Relaxed point defects in Er6Cu6BeSi5 (P31m)

Each is one defect in a periodic cell, named by the atoms that it adds and removes. Nearby atoms may have rearranged, and its site needn't be the most stable one. Unless it was free, the lattice is the bulk crystal's, which may come from another functional.

One Er vacancy (Be3Cu18Er17Si15, net moment 1 μB), relaxed in r2SCAN:
53
Lattice="7.0949 0 -7.3099 -3.5474 6.1444 -7.3099 3.5474 6.1444 7.3099" pbc="T T T"
Be 3.551 6.144 -14.584
Cu 3.534 6.144 -10.92
Er 4.743 4.077 -9.112
Er 4.743 8.212 -9.112
Er 1.14 6.144 -9.05
Be 3.547 6.144 -7.386
Si 3.555 2.049 -7.272
Cu 5.942 2.001 -7.321
Si 7.088 4.096 -7.271
Cu 2.389 4.153 -7.319
Cu 5.85 6.144 -7.338
Cu 2.389 8.136 -7.319
Si 7.088 8.192 -7.271
Si 3.555 10.24 -7.272
Cu 5.942 10.288 -7.321
Si 0.01 4.118 -7.204
Cu -1.221 6.144 -7.201
Si 0.01 8.171 -7.204
Er 4.719 4.107 -5.487
Er 4.719 8.182 -5.487
Cu 0.006 4.123 -3.801
Cu 0.006 8.165 -3.801
Cu 3.541 2.051 -3.657
Cu 3.541 10.238 -3.657
Si 5.906 2.036 -3.626
Si 2.365 4.11 -3.593
Cu 7.094 4.097 -3.648
Si -1.22 6.144 -3.59
Cu 3.537 6.144 -3.602
Si 5.895 6.144 -3.613
Si 2.365 8.178 -3.593
Cu 7.094 8.192 -3.648
Si 5.906 10.252 -3.626
Er 1.14 6.144 -1.858
Er 1.189 2.051 -1.783
Er 4.727 4.069 -1.777
Er 8.285 6.144 -1.783
Er 4.727 8.22 -1.777
Er 1.189 10.238 -1.783
Cu 2.386 4.147 -0.04
Be 3.542 6.144 -0.004
Cu 5.854 6.144 -0.003
Cu 2.386 8.141 -0.04
Er 1.154 2.058 1.822
Er 4.735 4.095 1.811
Er 1.162 6.144 1.806
Er 8.29 6.144 1.823
Er 4.735 8.193 1.811
Er 1.154 10.231 1.822
Cu 3.546 6.144 3.631
Si 2.379 4.106 3.664
Si 5.897 6.144 3.655
Si 2.379 8.183 3.664

One Cu vacancy (Be3Cu17Er18Si15, net moment 2.2 μB), relaxed in r2SCAN:
53
Lattice="7.0949 0 -7.3099 -3.5474 6.1444 -7.3099 3.5474 6.1444 7.3099" pbc="T T T"
Cu 3.542 6.144 -10.952
Er 4.728 4.115 -9.09
Er 1.141 6.144 -9.075
Er 4.728 8.174 -9.09
Cu 5.972 1.997 -7.294
Cu 2.386 4.135 -7.285
Si 7.095 4.102 -7.305
Be 3.536 6.144 -7.291
Cu 2.386 8.154 -7.285
Si 7.095 8.187 -7.305
Cu 5.972 10.292 -7.294
Cu 5.854 6.144 -7.248
Er 4.722 4.088 -5.504
Er 1.108 6.144 -5.536
Er 4.722 8.2 -5.504
Si 2.361 4.114 -3.68
Si -1.201 6.144 -3.661
Cu 3.539 6.144 -3.667
Si 5.902 6.144 -3.686
Si 2.361 8.175 -3.68
Si 5.917 2.037 -3.648
Cu 3.546 2.052 -3.6
Cu -0.002 4.1 -3.643
Cu 7.097 4.091 -3.644
Cu -0.002 8.189 -3.643
Cu 7.097 8.198 -3.644
Cu 3.546 10.236 -3.6
Si 5.917 10.251 -3.648
Er 1.198 2.071 -1.805
Er 4.732 4.119 -1.799
Er 1.183 6.144 -1.791
Er 8.27 6.144 -1.824
Er 4.732 8.169 -1.799
Er 1.198 10.218 -1.805
Si 3.547 2.094 -0.008
Si 7.115 4.112 -0.009
Cu 2.386 4.158 0.026
Be 3.554 6.144 -0.016
Cu 5.864 6.144 0.005
Be 10.496 6.144 -0.025
Cu 2.386 8.13 0.026
Si 7.115 8.177 -0.009
Si 3.547 10.195 -0.008
Er 1.201 2.048 1.816
Er 4.737 4.119 1.804
Er 1.206 6.144 1.809
Er 8.276 6.144 1.83
Er 4.737 8.17 1.804
Er 1.201 10.241 1.816
Si 2.372 4.099 3.65
Cu 3.551 6.144 3.747
Si 5.901 6.144 3.67
Si 2.372 8.19 3.65

One Be vacancy (Be2Cu18Er18Si15, net moment 1.1 μB), relaxed in r2SCAN:
53
Lattice="7.0949 0 -7.3099 -3.5474 6.1444 -7.3099 3.5474 6.1444 7.3099" pbc="T T T"
Be 3.547 6.144 -14.588
Cu 3.547 6.144 -11.001
Er 4.742 4.075 -9.127
Er 1.158 6.144 -9.127
Er 4.742 8.213 -9.127
Cu 5.947 1.989 -7.318
Si 3.581 2.052 -7.286
Si -0.013 4.127 -7.286
Cu 2.355 4.079 -7.317
Si 7.075 4.069 -7.286
Cu -1.251 6.144 -7.318
Cu 5.932 6.144 -7.317
Si -0.013 8.162 -7.286
Cu 2.355 8.209 -7.317
Si 7.075 8.219 -7.286
Si 3.581 10.237 -7.286
Cu 5.947 10.3 -7.318
Er 4.74 4.078 -5.46
Er 1.162 6.144 -5.46
Er 4.74 8.211 -5.46
Cu 3.547 2.05 -3.652
Cu 0.001 4.096 -3.652
Si 2.372 4.109 -3.659
Cu 7.094 4.097 -3.652
Si 5.898 6.144 -3.659
Cu 0.001 8.192 -3.652
Si 2.372 8.18 -3.659
Cu 7.094 8.191 -3.652
Cu 3.547 10.239 -3.652
Si 5.92 2.035 -3.589
Si -1.198 6.144 -3.589
Cu 3.547 6.144 -3.577
Si 5.92 10.254 -3.589
Er 1.176 2.037 -1.794
Er 4.729 4.098 -1.771
Er 1.185 6.144 -1.771
Er 8.29 6.144 -1.794
Er 4.729 8.191 -1.771
Er 1.176 10.252 -1.794
Cu 2.39 4.14 0.03
Be 3.547 6.144 0.013
Cu 5.862 6.144 0.03
Cu 2.39 8.149 0.03
Er 1.175 2.035 1.812
Er 4.729 4.098 1.809
Er 1.185 6.144 1.809
Er 8.292 6.144 1.812
Er 4.729 8.191 1.809
Er 1.175 10.253 1.812
Cu 3.547 6.144 3.621
Si 2.371 4.106 3.66
Si 5.901 6.144 3.66
Si 2.371 8.183 3.66

One Si vacancy (Be3Cu18Er18Si14, net moment 1.9 μB), relaxed in r2SCAN:
53
Lattice="7.0949 0 -7.3099 -3.5474 6.1444 -7.3099 3.5474 6.1444 7.3099" pbc="T T T"
Cu 3.543 6.148 -10.904
Er 4.716 4.111 -9.108
Er 1.193 6.147 -9.095
Er 4.73 8.187 -9.088
Cu 5.941 2.017 -7.297
Si 3.563 2.055 -7.323
Cu 2.387 4.148 -7.26
Cu -1.239 6.138 -7.26
Cu 5.871 6.135 -7.297
Be 3.576 6.154 -7.332
Cu 2.385 8.108 -7.267
Cu 5.975 10.3 -7.267
Er 4.73 4.11 -5.511
Er 1.189 6.15 -5.494
Er 4.745 8.167 -5.502
Si 2.374 4.102 -3.668
Si -1.192 6.149 -3.668
Si 2.375 8.199 -3.703
Si 5.902 10.246 -3.703
Cu 3.552 2.047 -3.608
Si 5.922 2.056 -3.64
Cu 0 4.096 -3.608
Cu 7.095 4.096 -3.614
Cu 3.553 6.146 -3.594
Si 5.915 6.132 -3.64
Cu -0.001 8.197 -3.608
Cu 7.092 8.189 -3.608
Cu 3.547 10.241 -3.633
Er 1.177 2.029 -1.798
Er 4.725 4.098 -1.778
Er 1.202 6.149 -1.798
Er 8.281 6.147 -1.778
Er 4.727 8.182 -1.785
Er 1.175 10.249 -1.785
Si 3.534 2.058 -0.013
Si 0 4.096 -0.027
Cu 2.377 4.137 0.013
Be 3.541 6.115 -0.022
Cu 5.83 6.169 0.043
Be 10.62 6.165 -0.022
Si -0.002 8.175 -0.013
Si 3.547 10.241 -0.006
Cu 2.399 8.147 0.05
Er 1.171 2.041 1.799
Er 4.7 4.096 1.808
Er 1.195 6.138 1.799
Er 8.292 6.17 1.808
Er 4.732 8.184 1.816
Er 1.175 10.243 1.816
Si 5.913 6.132 3.607
Si 2.366 8.182 3.642
Si 2.354 4.1 3.67
Cu 3.546 6.139 3.716
